Relaxed surfaces of Mg2In2Se2S3 (P-3m1)

Miller indices refer to the conventional cell with roughly a = 3.9 Å, c = 16.7 Å. A slab's termination, or an adsorbate's site, needn't be the most stable one. Unless it was free, the lattice is the bulk crystal's, which may come from another functional.

A (0001) slab (2 In, 2 Mg, 3 S and 2 Se atoms), relaxed in r2SCAN:
9
Lattice="3.9314 0 0 -1.9657 3.4047 0 0 0 27.2005" pbc="T T F"
Se 1.966 1.135 7.184
In 0 2.27 8.478
S 0 2.27 10.86
Mg 1.966 1.135 12.116
S 0 0 13.6
Mg 0 2.27 15.085
S 1.966 1.135 16.341
In 1.966 1.135 18.723
Se 0 2.27 20.016

A (0001) slab with O added as an adsorbate (6 In, 6 Mg, 1 O, 9 S and 6 Se atoms), relaxed in r2SCAN with the first 21 atoms held:
28
Lattice="0 6.8094 0 -5.8971 3.4047 0 0 0 27.2005" pbc="T T F"
Se -1.966 1.135 5.934
Se -3.931 4.54 5.934
Se 0 4.54 5.934
In -3.931 2.27 7.228
In 0 2.27 7.228
In -1.966 5.675 7.228
S -3.931 2.27 9.61
S 0 2.27 9.61
S -1.966 5.675 9.61
Mg -1.966 1.135 10.866
Mg -3.931 4.54 10.866
Mg 0 4.54 10.866
S 0 0 12.35
S -1.966 3.405 12.35
S -3.931 6.809 12.35
Mg -3.931 2.27 13.835
Mg 0 2.27 13.835
Mg -1.966 5.675 13.835
S -1.966 1.135 15.091
S -3.931 4.54 15.091
S 0 4.54 15.091
In -1.767 1.321 17.433
In -5.637 8.022 17.433
In -3.887 4.564 17.52
O -0.993 6.236 18.036
Se -3.758 2.243 18.807
Se -5.831 5.836 18.806
Se -2.205 5.533 19.248

A (0001) slab with O added as an adsorbate (6 In, 6 Mg, 1 O, 9 S and 6 Se atoms), relaxed in r2SCAN with the first 21 atoms held:
28
Lattice="0 6.8094 0 -5.8971 3.4047 0 0 0 27.2005" pbc="T T F"
Se -1.966 1.135 5.934
Se -3.931 4.54 5.934
Se 0 4.54 5.934
In -3.931 2.27 7.228
In 0 2.27 7.228
In -1.966 5.675 7.228
S -3.931 2.27 9.61
S 0 2.27 9.61
S -1.966 5.675 9.61
Mg -1.966 1.135 10.866
Mg -3.931 4.54 10.866
Mg 0 4.54 10.866
S 0 0 12.35
S -1.966 3.405 12.35
S -3.931 6.809 12.35
Mg -3.931 2.27 13.835
Mg 0 2.27 13.835
Mg -1.966 5.675 13.835
S -1.966 1.135 15.091
S -3.931 4.54 15.091
S 0 4.54 15.091
In -3.702 4.415 17.481
In -1.96 7.897 17.458
In -5.856 7.97 17.458
Se -1.85 5.708 18.787
Se -3.899 8.971 18.782
Se -0.436 2.525 19.039
O -4.805 5.084 19.1

A (0001) slab with O added as an adsorbate (6 In, 6 Mg, 1 O, 9 S and 6 Se atoms), relaxed in r2SCAN with the first 21 atoms held:
28
Lattice="0 6.8094 0 -5.8971 3.4047 0 0 0 27.2005" pbc="T T F"
Se -1.966 1.135 5.934
Se -3.931 4.54 5.934
Se 0 4.54 5.934
In -3.931 2.27 7.228
In 0 2.27 7.228
In -1.966 5.675 7.228
S -3.931 2.27 9.61
S 0 2.27 9.61
S -1.966 5.675 9.61
Mg -1.966 1.135 10.866
Mg -3.931 4.54 10.866
Mg 0 4.54 10.866
S 0 0 12.35
S -1.966 3.405 12.35
S -3.931 6.809 12.35
Mg -3.931 2.27 13.835
Mg 0 2.27 13.835
Mg -1.966 5.675 13.835
S -1.966 1.135 15.091
S -3.931 4.54 15.091
S 0 4.54 15.091
In -3.794 4.473 17.475
In -2.098 7.873 17.476
In -5.891 8.111 17.472
Se -5.893 5.688 18.516
Se -3.926 2.282 18.872
Se -1.959 5.681 18.871
O -5.88 5.713 20.181

A (0001) slab (6 In, 6 Mg, 9 S and 6 Se atoms), relaxed in r2SCAN with the first 21 atoms held:
27
Lattice="0 6.8094 0 -5.8971 3.4047 0 0 0 27.2005" pbc="T T F"
Se -1.966 1.135 5.934
Se -3.931 4.54 5.934
Se 0 4.54 5.934
In -3.931 2.27 7.228
In 0 2.27 7.228
In -1.966 5.675 7.228
S -3.931 2.27 9.61
S 0 2.27 9.61
S -1.966 5.675 9.61
Mg -1.966 1.135 10.866
Mg -3.931 4.54 10.866
Mg 0 4.54 10.866
S 0 0 12.35
S -1.966 3.405 12.35
S -3.931 6.809 12.35
Mg -3.931 2.27 13.835
Mg 0 2.27 13.835
Mg -1.966 5.675 13.835
S -1.966 1.135 15.091
S -3.931 4.54 15.091
S 0 4.54 15.091
In -1.954 1.141 17.472
In -3.926 4.543 17.472
In -5.886 7.952 17.472
Se -3.922 2.273 18.766
Se -5.889 5.681 18.766
Se -1.959 5.678 18.762

A (0001) slab with S added as an adsorbate (6 In, 6 Mg, 10 S and 6 Se atoms), relaxed in r2SCAN with the first 21 atoms held:
28
Lattice="0 6.8094 0 -5.8971 3.4047 0 0 0 27.2005" pbc="T T F"
Se -1.966 1.135 5.934
Se -3.931 4.54 5.934
Se 0 4.54 5.934
In -3.931 2.27 7.228
In 0 2.27 7.228
In -1.966 5.675 7.228
S -3.931 2.27 9.61
S 0 2.27 9.61
S -1.966 5.675 9.61
Mg -1.966 1.135 10.866
Mg -3.931 4.54 10.866
Mg 0 4.54 10.866
S 0 0 12.35
S -1.966 3.405 12.35
S -3.931 6.809 12.35
Mg -3.931 2.27 13.835
Mg 0 2.27 13.835
Mg -1.966 5.675 13.835
S -1.966 1.135 15.091
S -3.931 4.54 15.091
S 0 4.54 15.091
In -3.792 4.458 17.474
In -0.001 4.702 17.474
In -2.109 7.862 17.477
Se -5.893 5.678 18.51
Se -1.967 5.672 18.881
Se -3.934 9.08 18.881
S -5.844 5.71 20.625
